Relaxed structures from a DFT study of these cases:
- an O vacancy with added NH near the interface of amorphous Al2O3 on amorphous InGaZn4O7
- an O vacancy near the interface of amorphous Al2O3 on amorphous InGaZn4O7

They can include metastable forms and reference structures, such as a clean host or a free molecule. Learned potentials proposed many of the starting structures, and made any amorphous part.

A periodic cell (Al52Ga11HIn11NO154Zn44, charge +4), relaxed in r2SCAN:
274
Lattice="11 0 0 0 11 0 0 0 25.5228" pbc="T T T"
O 2.178 0.308 0.057
Al 3.619 1.341 0.06
Zn 3.576 4.348 0.077
Zn 0.557 1.342 0.176
O 5.524 3.903 0.176
Zn 2.374 6.85 0.2
O 8.564 7.762 0.193
Al 10.671 4.595 0.355
Zn 10.54 7.905 0.439
Zn 5.095 8.652 0.386
Ga 6.654 0.507 0.491
In 7.549 5.84 0.65
O 6.993 9.731 0.592
O 3.204 8.787 0.768
Zn 8.622 2.324 1.387
O 2.999 5.599 1.453
O 6.019 7.217 1.473
O 3.964 1.878 1.72
O 10.426 1.571 1.828
O 7.762 4.014 2.047
O 6.894 1.365 2.103
O 0.819 7.636 2.119
In 7.752 8.486 2.126
O 10.829 4.497 2.159
In 5.726 3.195 2.251
Zn 4.466 6.51 2.387
Zn 1.33 5.759 2.535
O 8.695 6.658 2.641
Zn 2.347 8.865 2.566
Zn 10.714 10.907 2.751
Ga 3.047 0.962 3.044
O 9.534 9.397 2.999
O 1.681 10.666 3.055
Zn 0.313 2.793 3.158
O 4.847 4.847 3.343
Zn 10.442 7.665 3.518
In 8.932 4.826 3.623
O 3.803 7.919 3.62
O 6.963 9.661 3.69
Zn 6.343 0.627 3.831
O 2.141 2.42 3.827
O 4.408 0.012 3.86
O 5.629 2.464 4.344
O 1.918 5.515 4.441
Zn 5.277 8.943 4.407
In 3.345 3.898 4.644
Ga 8.694 10.029 4.632
O 10.172 3.365 4.728
O 10.312 0.195 4.802
Zn 5.728 5.745 4.827
O 0.928 8.402 4.864
O 9.925 6.34 5.081
Zn 2.608 7.346 5.066
Zn 1.097 10.354 5.077
O 7.546 5.02 5.271
O 7.733 0.486 5.392
O 6.329 7.384 5.579
Zn 4.298 0.516 5.724
In 0.349 4.849 5.733
Zn 9.446 1.584 5.915
Ga 8.122 6.863 5.909
O 8.884 8.68 5.88
In 6.47 3.233 6.132
O 4.652 4.588 6.074
O 2.444 0.215 6.197
O 5.143 9.772 6.176
O 1.817 3.587 6.619
In 10.755 7.985 6.579
O 3.326 7.789 6.835
Zn 6.689 10.802 6.914
O 5.422 1.449 7.039
Zn 1.508 1.657 6.955
O 8.205 2.468 7.163
Zn 5.365 8.197 7.254
O 0.589 6.192 7.415
Zn 2.74 9.612 7.469
O 10.694 1.497 7.563
O 0.766 9.456 7.573
O 8.681 6.835 7.742
Zn 4.681 5.09 7.93
O 6.28 4.045 8.188
Zn 2.359 6.802 8.169
O 6.705 9.528 8.402
Ga 1.97 3.836 8.472
O 5.581 6.735 8.49
Zn 4.228 1.212 8.56
Zn 9.732 2.88 8.569
Zn 0.019 10.862 8.626
Zn 7.002 2.348 8.783
Zn 7.297 5.621 8.844
O 2.54 2.116 8.854
Zn 10.213 5.737 8.858
O 3.856 10.32 8.925
O 3.116 5.13 9.072
In 8.377 8.47 9.146
O 0.378 4.018 9.354
O 8.784 4.477 9.365
O 9.479 10.155 9.667
O 2.349 7.772 9.784
O 5.69 1.41 9.915
Zn 5.674 10.228 10.044
O 8.561 2.048 10.076
O 10.332 7.185 10.164
O 1.119 10.986 10.262
O 7.48 7.058 10.405
Zn 5.488 7.27 10.355
In 2.81 9.635 10.684
Ga 8.526 0.367 10.794
In 2.117 1.722 10.945
Ga 0.996 7.319 10.896
Ga 8.404 3.685 11.123
Zn 3.481 5.119 11.116
O 4.737 8.846 11.194
O 6.582 3.908 11.344
Zn 0.351 4.401 11.293
O 7.143 10.343 11.313
Ga 5.38 2.484 11.372
O 3.676 3.206 11.449
Zn 10.757 9.978 11.402
Zn 8.922 6.933 11.729
O 3.428 0.337 11.825
O 9.59 4.961 11.854
O 1.651 5.814 11.885
O 4.911 6.158 11.923
O 1.162 8.774 12.014
O 0.688 2.69 12.129
O 9.713 0.383 12.201
O 9.375 8.634 12.62
Zn 6.455 5.312 12.753
O 8.466 2.672 12.899
Zn 4.761 7.91 12.921
Zn 7.732 9.607 13.013
O 5.569 1.661 13.124
Ga 10.172 1.946 13.078
Al 4.052 0.585 13.424
O 7.985 6.231 13.614
Al 1.935 6.102 13.689
Zn 10.962 8.571 13.689
Zn 9.644 5.267 13.818
O 3.076 7.464 13.924
Zn 4.275 3.38 14.013
Ga 7.088 2.388 14.098
O 6.313 8.37 14.067
Zn 1.51 2.78 14.164
O 3.128 1.757 14.299
O 6.175 4.065 14.32
N 2.686 4.482 14.251
O 0.294 6.667 14.268
O 4.176 10.025 14.331
O 0.256 1.27 14.363
O 10.619 3.76 14.406
O 7.178 10.701 14.561
O 1.223 9.62 14.768
Al 2.834 8.921 14.933
Al 7.514 7.336 14.957
H 4.145 6.35 15.161
Al 5.761 9.827 15.242
Al 0.358 10.989 15.511
O 7.803 1.918 15.747
O 8.966 7.837 15.835
O 4.282 5.736 15.906
O 9.695 10.422 15.88
Al 8.114 0.201 15.954
Al 5.957 4.717 16.049
O 6.629 6.405 16.143
Al 0.253 6.7 16.099
O 4.593 3.333 16.204
Al 10.747 3.776 16.154
Al 2.856 4.356 16.209
O 1.842 5.956 16.249
O 1.451 3.189 16.306
O 5.312 0.209 16.535
O 10.116 5.431 16.579
O 3.13 8.388 16.578
O 6.349 8.936 16.665
Al 9.692 8.977 16.945
O 0.889 0.481 17.035
O 7.451 4.193 16.951
O 0.31 8.222 17.035
Al 4.827 1.822 17.128
O 9.83 2.872 17.27
Al 7.953 2.531 17.531
Al 3.37 6.503 17.45
Al 1.578 1.93 17.585
Al 8.615 5.356 17.597
O 7.726 0.053 17.701
Al 6.362 7.47 17.753
Al 1.88 8.704 17.847
O 3.271 1.544 17.943
O 3.108 4.71 17.959
Al 6.066 10.272 17.972
O 6.168 2.388 18.19
O 4.968 6.515 18.358
O 7.746 6.605 18.492
O 9.463 9.463 18.641
O 2.36 7.241 18.659
O 2.221 10.076 18.847
O 1.078 2.935 18.943
O 5.888 8.811 19.03
O 8.754 1.926 19.118
O 9.177 4.601 19.137
Al 8.931 0.162 19.247
Al 10.177 3.078 19.154
O 5.11 0.175 19.325
Al 3.346 0.371 19.285
Al 2.52 4.188 19.55
Al 5.753 3.11 19.733
O 6.44 4.721 20.036
Al 5.16 5.945 20.048
O 3.947 3.094 20.12
O 1.112 5.3 20.065
O 0.691 8.438 20.136
Al 9.964 8.545 20.054
Al 8.139 5.647 20.167
O 10.667 0.278 20.255
Al 1.959 6.985 20.357
O 9.25 7.048 20.437
Al 1.169 10.166 20.437
O 7.746 10.79 20.549
O 3.548 5.574 20.624
Al 4.999 8.66 20.565
O 2.44 0.447 20.805
Al 6.113 0.355 20.893
O 10.524 3.038 20.971
O 3.266 8.354 20.974
O 5.933 2.089 21.159
O 5.821 7.169 21.163
Al 0.546 4.387 21.441
Al 10.741 1.432 21.691
O 9.518 9.208 21.653
O 5.27 9.993 21.657
Al 4.291 2.631 21.866
O 8.366 5.568 22.025
O 2.162 3.796 22.061
O 1.804 6.642 22.148
Al 9.005 7.322 22.182
Al 8.393 10.49 22.233
O 0.941 10.085 22.361
O 9.221 1.131 22.521
Al 3.274 5.348 22.515
Al 2.349 0.333 22.594
Al 2.943 8.1 22.744
O 3.969 1.153 22.781
O 4.704 4.1 22.82
O 6.821 0.334 22.977
O 1.064 1.623 22.965
O 10.771 4.836 22.983
O 7.61 7.959 22.999
Al 5.953 7.243 23.077
O 4.185 6.859 23.153
Al 8.941 4.601 23.347
O 10.406 7.507 23.282
O 7.542 3.402 23.399
Al 10.601 9.326 23.377
Al 5.057 10.571 23.393
Al 7.885 1.679 23.534
O 3.24 9.863 23.505
Al 0.771 6.368 23.654
Al 1.64 3.27 23.787
O 8.949 9.956 23.906
Al 6.033 4.237 24
O 2.297 5.119 24.122
O 5.744 8.881 24.102
O 6.509 5.908 24.215
O 1.901 7.889 24.213
Al 7.694 8.89 24.56
O 3.014 2.725 24.77
Al 2.112 9.572 25.032
O 5.045 0.411 25.097
O 0.394 3.179 25.122
O 9.065 4.758 25.133
O 0.287 9.555 25.094
O 8.017 1.486 25.26
O 0.359 6.154 25.445

A periodic cell (Al52Ga11HIn11NO154Zn44, charge +2, net moment 2 μB), relaxed in r2SCAN:
274
Lattice="11 0 0 0 11 0 0 0 25.5228" pbc="T T T"
O 2.182 0.311 0.027
Al 3.624 1.343 0.06
Zn 3.572 4.385 0.05
Zn 0.556 1.325 0.185
O 5.527 3.903 0.179
O 8.557 7.743 0.181
Al 10.678 4.577 0.362
Zn 2.272 6.938 0.352
Zn 10.52 7.897 0.426
Zn 5.093 8.635 0.388
Ga 6.652 0.496 0.51
O 7 9.723 0.594
In 7.552 5.815 0.655
O 3.211 8.822 0.794
Zn 8.624 2.311 1.407
O 2.998 5.589 1.453
O 6.024 7.198 1.456
O 3.967 1.865 1.72
O 10.428 1.556 1.833
O 6.888 1.364 2.119
O 7.765 3.994 2.063
O 0.875 7.601 2.097
In 7.757 8.459 2.127
O 10.844 4.473 2.161
In 5.714 3.191 2.265
Zn 4.47 6.503 2.382
Zn 1.354 5.704 2.577
O 8.72 6.627 2.609
Zn 2.369 8.877 2.615
Zn 10.722 10.893 2.77
O 9.552 9.367 2.977
Ga 3.059 0.945 3.054
O 1.681 10.665 3.059
Zn 0.329 2.768 3.167
O 4.873 4.86 3.338
Zn 10.476 7.654 3.503
In 8.949 4.814 3.633
O 3.816 7.902 3.626
O 6.977 9.613 3.681
Zn 6.332 0.613 3.838
O 2.157 2.413 3.821
O 4.41 10.971 3.84
O 5.524 2.475 4.378
Zn 5.281 8.945 4.422
O 1.954 5.473 4.454
Ga 8.688 10.011 4.618
O 10.193 3.351 4.725
In 3.413 3.849 4.651
O 10.311 0.17 4.797
Zn 5.739 5.752 4.836
O 0.949 8.376 4.843
O 9.954 6.311 5.066
Zn 2.628 7.308 5.074
Zn 1.084 10.332 5.126
O 7.563 5.007 5.271
O 7.723 0.458 5.381
O 6.354 7.38 5.587
Zn 4.321 0.525 5.705
In 0.378 4.823 5.742
O 8.916 8.652 5.849
Zn 9.45 1.57 5.911
Ga 8.137 6.851 5.913
In 6.465 3.232 6.144
O 4.658 4.624 6.091
O 2.466 0.227 6.183
O 5.128 9.767 6.189
O 1.837 3.574 6.643
In 10.777 7.96 6.571
O 3.325 7.761 6.833
Zn 6.689 10.792 6.915
O 5.435 1.448 7.048
Zn 1.525 1.644 6.981
O 8.209 2.469 7.148
Zn 5.383 8.183 7.257
O 0.6 6.174 7.42
Zn 2.787 9.607 7.436
O 0.783 9.482 7.497
O 10.707 1.487 7.569
O 8.713 6.836 7.739
Zn 4.693 5.093 7.956
O 6.282 4.036 8.196
Zn 2.378 6.786 8.181
O 6.745 9.533 8.407
Ga 1.991 3.826 8.497
O 5.596 6.735 8.507
Zn 4.245 1.193 8.564
Zn 9.736 2.868 8.557
Zn 0.043 10.844 8.623
Zn 7.007 2.335 8.773
Zn 7.316 5.616 8.839
O 2.558 2.102 8.859
Zn 10.237 5.722 8.883
O 3.873 10.304 8.916
O 3.128 5.126 9.1
In 8.397 8.467 9.154
O 0.404 4.004 9.386
O 8.804 4.465 9.352
O 9.509 10.145 9.674
O 2.333 7.777 9.779
O 5.707 1.391 9.919
Zn 5.706 10.219 10.049
O 8.569 2.039 10.065
O 10.354 7.178 10.177
O 1.151 10.974 10.252
O 7.508 7.055 10.414
Zn 5.518 7.261 10.369
In 2.838 9.625 10.674
Ga 8.556 0.365 10.803
Ga 1.013 7.312 10.925
In 2.137 1.706 10.953
Ga 8.421 3.678 11.108
Zn 3.49 5.103 11.171
O 4.757 8.838 11.2
O 6.597 3.904 11.337
Zn 0.382 4.389 11.33
O 7.173 10.346 11.329
Ga 5.401 2.474 11.369
O 3.695 3.183 11.425
Zn 10.792 9.989 11.415
Zn 8.944 6.932 11.741
O 3.453 0.319 11.829
O 9.605 4.949 11.847
O 1.667 5.818 11.92
O 4.931 6.152 11.935
O 1.188 8.775 12.029
O 9.761 0.411 12.183
O 0.736 2.68 12.17
O 9.397 8.635 12.631
Zn 6.465 5.296 12.759
O 8.465 2.651 12.879
Zn 4.774 7.906 12.927
Zn 7.751 9.595 13.019
O 5.601 1.649 13.12
Ga 10.184 1.967 13.113
Al 4.092 0.556 13.424
O 7.996 6.23 13.607
Al 1.959 6.106 13.747
Zn 10.984 8.564 13.694
Zn 9.646 5.259 13.813
O 3.095 7.475 13.937
Ga 7.114 2.385 14.1
Zn 4.308 3.312 14.051
O 6.336 8.352 14.08
Zn 1.549 2.679 14.171
N 2.781 4.497 14.206
O 3.181 1.696 14.322
O 6.216 4.058 14.329
O 0.288 6.655 14.267
O 4.21 9.998 14.33
O 0.207 1.235 14.404
O 10.57 3.733 14.395
O 7.2 10.68 14.576
O 1.234 9.607 14.792
Al 2.854 8.924 14.948
Al 7.538 7.316 14.966
H 4.187 6.348 15.188
Al 5.784 9.801 15.249
Al 0.355 10.968 15.537
O 7.814 1.9 15.757
O 8.989 7.812 15.849
O 4.306 5.722 15.923
O 9.7 10.397 15.925
Al 8.126 0.185 15.971
Al 10.74 3.752 16.127
Al 5.98 4.709 16.052
Al 0.276 6.687 16.102
O 4.627 3.316 16.196
Al 2.862 4.38 16.185
O 1.882 6.001 16.205
O 6.671 6.387 16.158
O 1.462 3.201 16.274
O 5.329 0.19 16.543
O 10.143 5.414 16.593
O 3.161 8.412 16.596
O 6.366 8.919 16.679
O 0.909 0.48 17.045
O 7.467 4.175 16.965
Al 9.704 8.947 16.964
Al 4.841 1.809 17.121
O 0.325 8.206 17.056
O 9.847 2.854 17.271
Al 7.967 2.519 17.539
Al 3.375 6.475 17.46
Al 1.593 1.941 17.561
Al 8.627 5.351 17.593
O 7.732 0.041 17.719
Al 6.378 7.449 17.761
O 3.283 1.537 17.936
O 3.119 4.689 17.945
Al 1.903 8.693 17.851
Al 6.073 10.256 17.979
O 6.177 2.367 18.199
O 4.978 6.514 18.371
O 7.761 6.589 18.513
O 2.378 7.234 18.67
O 9.469 9.442 18.659
O 1.092 2.923 18.935
O 2.229 10.06 18.864
O 5.916 8.804 19.046
O 8.771 1.912 19.124
Al 10.198 3.064 19.145
O 9.193 4.588 19.138
Al 8.939 0.147 19.253
O 5.107 0.158 19.33
Al 3.344 0.367 19.282
Al 2.522 4.172 19.518
Al 5.752 3.096 19.735
O 6.449 4.703 20.043
Al 5.172 5.934 20.049
O 3.949 3.08 20.115
O 1.129 5.285 20.074
Al 9.982 8.529 20.07
Al 8.156 5.636 20.166
O 0.707 8.424 20.161
O 10.675 0.259 20.266
Al 1.986 6.971 20.366
Al 1.183 10.152 20.446
O 9.277 7.03 20.453
O 3.561 5.564 20.629
Al 5.015 8.646 20.572
O 7.754 10.785 20.561
O 2.447 0.44 20.813
Al 6.114 0.344 20.887
O 10.536 3.022 20.969
O 3.287 8.339 20.995
O 5.926 2.073 21.162
O 5.84 7.155 21.166
Al 0.567 4.363 21.442
Al 10.748 1.419 21.695
O 9.528 9.195 21.665
O 5.286 9.982 21.664
Al 4.273 2.622 21.864
O 8.378 5.55 22.03
O 2.185 3.762 22.056
O 1.823 6.63 22.157
Al 9.023 7.302 22.195
Al 8.4 10.476 22.242
O 0.948 10.079 22.375
O 9.23 1.119 22.532
Al 3.285 5.33 22.516
Al 2.353 0.322 22.605
O 3.972 1.142 22.79
O 4.714 4.082 22.822
Al 2.968 8.071 22.767
O 6.831 0.32 22.994
O 1.068 1.614 22.97
O 10.786 4.813 22.983
O 7.621 7.945 22.999
Al 5.968 7.219 23.076
O 4.207 6.827 23.159
Al 8.955 4.58 23.349
O 10.428 7.491 23.29
O 7.552 3.381 23.402
Al 10.61 9.313 23.386
Al 5.065 10.561 23.398
O 3.253 9.846 23.509
Al 7.895 1.661 23.55
Al 0.808 6.351 23.673
Al 1.648 3.264 23.792
O 8.956 9.943 23.915
Al 6.041 4.219 24.002
O 2.285 5.09 24.107
O 5.752 8.864 24.105
O 6.533 5.885 24.208
O 1.931 7.864 24.24
Al 7.693 8.88 24.561
O 3.027 2.729 24.773
Al 2.12 9.565 25.032
O 5.051 0.406 25.101
O 0.4 3.162 25.128
O 9.071 4.73 25.137
O 0.294 9.543 25.103
O 8.019 1.475 25.277
O 0.345 6.141 25.447

A periodic cell (Al52Ga11HIn11NO154Zn44), relaxed in r2SCAN:
274
Lattice="11 0 0 0 11 0 0 0 25.5228" pbc="T T T"
Al 3.627 1.359 0.046
Zn 3.568 4.398 0.054
Zn 0.555 1.33 0.212
O 5.515 3.883 0.175
O 8.569 7.758 0.177
Al 10.688 4.576 0.354
Zn 2.242 6.986 0.399
Zn 10.519 7.901 0.448
Zn 5.091 8.638 0.388
Ga 6.649 0.503 0.522
O 7.012 9.734 0.584
In 7.567 5.813 0.673
O 3.212 8.855 0.797
Zn 8.617 2.298 1.438
O 2.987 5.601 1.439
O 6.005 7.196 1.431
O 3.952 1.862 1.707
O 10.418 1.542 1.831
O 6.876 1.357 2.131
O 7.748 3.974 2.059
O 10.848 4.463 2.142
O 0.875 7.596 2.081
In 7.741 8.445 2.123
In 5.69 3.183 2.285
Zn 4.462 6.505 2.388
Zn 1.351 5.687 2.582
O 8.679 6.582 2.551
Zn 2.361 8.897 2.638
Zn 10.714 10.877 2.798
O 9.534 9.342 2.956
O 1.664 10.673 3.018
Ga 3.043 0.94 3.053
Zn 0.32 2.762 3.166
O 4.838 4.854 3.325
Zn 10.473 7.658 3.511
In 8.921 4.802 3.636
O 3.787 7.895 3.616
O 6.946 9.575 3.654
O 2.147 2.42 3.791
O 4.395 10.965 3.817
Zn 6.303 0.61 3.86
O 5.495 2.488 4.379
O 1.929 5.456 4.446
Zn 5.26 8.934 4.441
Ga 8.639 9.997 4.608
O 10.168 3.342 4.692
In 3.389 3.826 4.689
O 10.267 0.149 4.781
Zn 5.707 5.725 4.835
O 0.903 8.355 4.823
O 9.927 6.29 5.015
Zn 2.588 7.291 5.061
Zn 0.993 10.296 5.23
O 7.541 4.997 5.266
O 7.665 0.421 5.365
O 6.32 7.364 5.551
Zn 4.294 0.498 5.7
In 0.344 4.804 5.734
O 8.889 8.619 5.813
Zn 9.412 1.567 5.898
Ga 8.092 6.836 5.899
O 4.641 4.625 6.096
O 2.439 0.22 6.156
In 6.436 3.221 6.176
O 5.072 9.742 6.201
O 1.8 3.546 6.602
In 10.733 7.924 6.574
O 3.235 7.748 6.808
Zn 6.641 10.772 6.914
O 5.399 1.439 7.036
Zn 1.505 1.625 6.984
O 8.191 2.465 7.141
Zn 5.311 8.123 7.238
O 0.521 6.145 7.404
O 0.734 9.518 7.386
Zn 2.791 9.596 7.414
O 10.685 1.475 7.557
O 8.677 6.823 7.719
Zn 4.654 5.06 8.005
O 6.234 4.008 8.217
Zn 2.342 6.753 8.173
O 6.729 9.591 8.435
Zn 9.696 2.854 8.531
Ga 1.961 3.812 8.478
O 5.563 6.733 8.53
Zn 4.238 1.179 8.568
Zn 0.003 10.832 8.58
O 2.531 2.075 8.81
Zn 6.986 2.316 8.772
Zn 7.266 5.595 8.84
Zn 10.209 5.697 8.91
O 3.826 10.296 8.923
O 3.047 5.132 8.993
In 8.29 8.427 9.124
O 0.365 3.961 9.374
O 8.763 4.445 9.35
O 9.45 10.098 9.613
O 2.245 7.773 9.754
O 5.692 1.37 9.929
O 8.555 2.014 10.081
Zn 5.641 10.162 10.058
O 10.359 7.146 10.201
O 1.109 10.941 10.204
O 7.469 7.03 10.433
Zn 5.43 7.162 10.407
Ga 8.479 0.308 10.737
In 2.8 9.578 10.672
In 2.118 1.656 10.892
Ga 1.027 7.236 10.98
Ga 8.405 3.667 11.097
O 4.704 8.774 11.226
Zn 0.364 4.364 11.323
Zn 10.711 9.865 11.257
Ga 5.378 2.458 11.37
O 3.659 3.109 11.35
O 6.596 3.862 11.415
O 7.096 10.352 11.356
Zn 8.938 6.928 11.721
O 3.437 0.28 11.802
O 9.576 4.931 11.835
Zn 3.426 4.927 11.939
O 4.956 6.123 12.042
O 1.143 8.786 11.984
O 9.705 0.284 12.113
O 0.682 2.604 12.105
O 1.556 5.782 12.053
O 9.351 8.632 12.607
Zn 6.505 5.29 12.822
O 8.529 2.659 12.932
Ga 10.172 1.806 12.959
Zn 4.715 7.866 12.994
Zn 7.714 9.58 13.012
O 5.575 1.664 13.172
Al 4.05 0.532 13.401
Zn 10.981 8.694 13.636
O 8.028 6.232 13.652
Zn 9.695 5.289 13.774
O 2.944 7.575 13.862
N 3.113 4.678 14.04
Al 1.856 6.138 13.998
Ga 7.15 2.423 14.127
Zn 1.478 2.704 14.132
O 6.336 8.332 14.124
Zn 4.344 3.132 14.19
O 0.158 6.837 14.232
O 3.067 1.65 14.252
H 3.847 5.364 14.264
O 4.219 10.01 14.343
O 10.932 4.048 14.407
O 6.268 4.071 14.397
O 0.033 1.349 14.454
O 7.216 10.653 14.612
O 1.232 9.725 14.774
Al 2.826 8.96 14.928
Al 7.59 7.338 14.988
Al 5.782 9.781 15.262
Al 0.355 0.067 15.539
O 7.829 1.901 15.793
O 1.739 5.949 15.917
O 9.038 7.892 15.87
Al 8.128 0.189 15.994
Al 0.154 6.801 16.033
O 9.729 10.466 15.985
Al 10.919 3.948 16.143
Al 5.96 4.795 16.089
O 4.407 5.75 16.078
O 1.626 3.273 16.231
O 4.637 3.267 16.207
Al 3.012 4.497 16.159
O 6.876 6.396 16.276
O 5.354 0.191 16.563
O 10.111 5.519 16.632
O 3.167 8.431 16.57
O 6.31 8.903 16.718
O 0.968 0.572 17.023
O 7.435 4.185 17.012
Al 9.747 9.015 16.992
O 0.356 8.255 17.061
Al 4.899 1.802 17.161
O 9.949 2.98 17.195
Al 1.685 2.022 17.51
Al 8.046 2.586 17.505
Al 3.584 6.538 17.483
Al 8.567 5.419 17.562
O 7.752 10.968 17.737
Al 6.461 7.487 17.835
Al 1.938 8.69 17.832
O 3.086 4.793 17.944
O 3.333 1.553 17.964
Al 6.089 10.253 17.991
O 6.237 2.347 18.236
O 5.071 6.588 18.498
O 7.814 6.632 18.618
O 2.448 7.243 18.642
O 9.514 9.436 18.699
O 2.227 10.067 18.849
O 1.149 2.972 18.899
O 8.886 1.894 19.008
Al 10.263 3.106 19.07
O 9.19 4.58 19.104
O 6.03 8.844 19.117
Al 8.967 0.141 19.238
O 5.107 0.149 19.336
Al 3.347 0.361 19.273
Al 2.544 4.213 19.498
Al 5.784 3.109 19.741
O 3.978 3.128 20.104
O 6.49 4.701 20.083
O 1.158 5.316 20.072
Al 5.227 5.936 20.131
Al 10.03 8.501 20.088
Al 8.221 5.626 20.179
O 0.756 8.426 20.169
O 10.697 0.262 20.281
Al 2.042 6.985 20.351
Al 1.198 10.161 20.443
O 9.399 6.977 20.501
Al 5.068 8.65 20.594
O 7.786 10.85 20.565
O 3.591 5.592 20.65
O 2.467 0.434 20.813
Al 6.126 0.356 20.874
O 10.566 3.042 20.917
O 3.335 8.346 20.996
O 5.926 2.078 21.167
O 5.88 7.169 21.226
Al 0.586 4.38 21.425
Al 10.758 1.451 21.672
O 9.526 9.192 21.656
O 5.319 9.999 21.674
Al 4.271 2.642 21.854
O 2.204 3.771 22.042
O 8.376 5.556 22.047
O 1.847 6.651 22.154
Al 9.045 7.302 22.215
Al 8.429 10.505 22.237
O 0.966 10.077 22.383
O 9.251 1.154 22.535
Al 3.296 5.343 22.524
Al 2.363 0.33 22.607
O 3.978 1.159 22.783
O 4.727 4.095 22.819
Al 2.991 8.078 22.771
O 1.078 1.631 22.938
O 6.857 0.328 23.008
O 10.796 4.813 22.967
O 7.649 7.941 23.031
Al 5.989 7.225 23.113
O 4.223 6.831 23.181
O 10.453 7.503 23.297
O 7.558 3.384 23.407
Al 8.963 4.582 23.355
Al 10.633 9.319 23.398
Al 5.084 10.573 23.4
O 3.274 9.851 23.501
Al 7.912 1.668 23.568
Al 0.834 6.361 23.676
Al 1.651 3.271 23.779
O 8.982 9.962 23.907
Al 6.045 4.218 24.015
O 2.282 5.093 24.094
O 5.763 8.873 24.105
O 6.543 5.879 24.228
O 1.951 7.871 24.245
Al 7.717 8.902 24.568
O 3.034 2.747 24.757
Al 2.131 9.577 25.026
O 5.056 0.42 25.093
O 0.404 3.159 25.114
O 9.081 4.732 25.134
O 0.307 9.543 25.11
O 8.024 1.478 25.291
O 0.347 6.143 25.436
O 2.181 0.334 25.488
